Relaxed crystal structures

Co4Ga3Ge (Im-3m), no spin, relaxed in r2SCAN:
{"group": "Im-3m", "cell": {"a": 5.694}, "sites": [["Co", "8c", 0.25, 0.25, 0.25], ["Ga", "6b", 0, 0.5, 0.5], ["Ge", "2a", 0, 0, 0]]}

CoGa (Pm-3m), no spin, relaxed in r2SCAN:
{"group": "Pm-3m", "cell": {"a": 2.844}, "sites": [["Co", "1a", 0, 0, 0], ["Ga", "1b", 0.5, 0.5, 0.5]]}

Fe4Co8Ga3Si (R-3m), relaxed in r2SCAN:
{"group": "R-3m", "cell": {"a": 3.994, "c": 39.173}, "sites": [["Fe", "6c", 0, 0, 0.125], ["Fe", "6c", 0, 0, 0.3752], ["Co", "6c", 0, 0, 0.063], ["Co", "6c", 0, 0, 0.1861], ["Co", "6c", 0, 0, 0.3124], ["Co", "6c", 0, 0, 0.4395], ["Ga", "3a", 0, 0, 0], ["Ga", "6c", 0, 0, 0.2496], ["Si", "3b", 0, 0, 0.5]]}

TaCo2B2 (C2/m), relaxed in r2SCAN:
{"group": "C2/m", "cell": {"a": 10.283, "b": 3.182, "c": 6.694, "beta": 114.16}, "sites": [["Ta", "4i", 0.1315, 0, 0.9749], ["Co", "4i", 0.3942, 0, 0.3432], ["Co", "4i", 0.1468, 0, 0.3772], ["B", "4i", 0.5491, 0, 0.171], ["B", "4i", 0.7447, 0, 0.2728]]}

Co3Al2B2 (Cmmm), no spin, relaxed in r2SCAN:
{"group": "Cmmm", "cell": {"a": 2.902, "b": 16.72, "c": 2.764}, "sites": [["Co", "2a", 0, 0, 0], ["Co", "4i", 0, 0.1835, 0], ["Al", "4j", 0, 0.4161, 0.5], ["B", "4j", 0, 0.2792, 0.5]]}

Fe3Al2B2 (Cmmm), no spin, relaxed in r2SCAN:
{"group": "Cmmm", "cell": {"a": 2.928, "b": 16.45, "c": 2.76}, "sites": [["Fe", "2a", 0, 0, 0], ["Fe", "4i", 0, 0.1815, 0], ["Al", "4j", 0, 0.4191, 0.5], ["B", "4j", 0, 0.2796, 0.5]]}

Co3Al2B2 (Cmmm), relaxed in PBEsol:
{"group": "Cmmm", "cell": {"a": 2.907, "b": 16.773, "c": 2.743}, "sites": [["Co", "2a", 0, 0, 0], ["Co", "4i", 0, 0.1835, 0], ["Al", "4j", 0, 0.4162, 0.5], ["B", "4j", 0, 0.2792, 0.5]]}

Fe4Co8Ga3Si (Pm-3m), relaxed in r2SCAN:
{"group": "Pm-3m", "cell": {"a": 5.65}, "sites": [["Si", "1a", 0, 0, 0], ["Ga", "3c", 0, 0.5, 0.5], ["Fe", "1b", 0.5, 0.5, 0.5], ["Fe", "3d", 0.5, 0, 0], ["Co", "8g", 0.2458, 0.2458, 0.2458]]}
